Relaxed structures from a DFT study of the gas-phase reaction SiCl3(CH2CH2CH3) + cyclo[OSiH2OSiH2OSiH2] → SiCl2(CH2CH2CH3)(OSiH2OSiH2OSiH2Cl); second reactant: a molecular model of a siloxane ring of three Si, surface modeled: silica

They can include metastable forms and fragments. Learned potentials proposed many of the starting structures.

A free molecule (3 C, 3 Cl, 13 H, 3 O and 4 Si atoms, singlet), relaxed in ωB97X-D3(BJ):
26
pbc="F F F"
C -2.833 1.542 -0.066
H -3.083 0.766 -0.808
H -3.465 1.377 0.821
H -3.108 2.518 -0.5
C -1.348 1.5 0.293
H -1.108 0.531 0.762
H -1.131 2.269 1.055
C -0.436 1.714 -0.924
H -0.592 0.923 -1.677
H -0.669 2.669 -1.424
Si 1.355 1.735 -0.493
Cl 2.513 1.785 -2.177
Cl 1.788 3.412 0.598
O 1.772 0.45 0.395
Si 2.896 -0.712 0.657
H 3.827 -0.247 1.709
H 3.607 -1.039 -0.594
O 2.108 -2.038 1.198
Si 0.602 -2.387 1.716
H 0.579 -3.816 2.095
H 0.22 -1.508 2.842
O -0.496 -2.131 0.526
Si -0.805 -2.337 -1.051
H -1.961 -1.498 -1.42
H -1.029 -3.764 -1.363
Cl 0.797 -1.715 -2.173
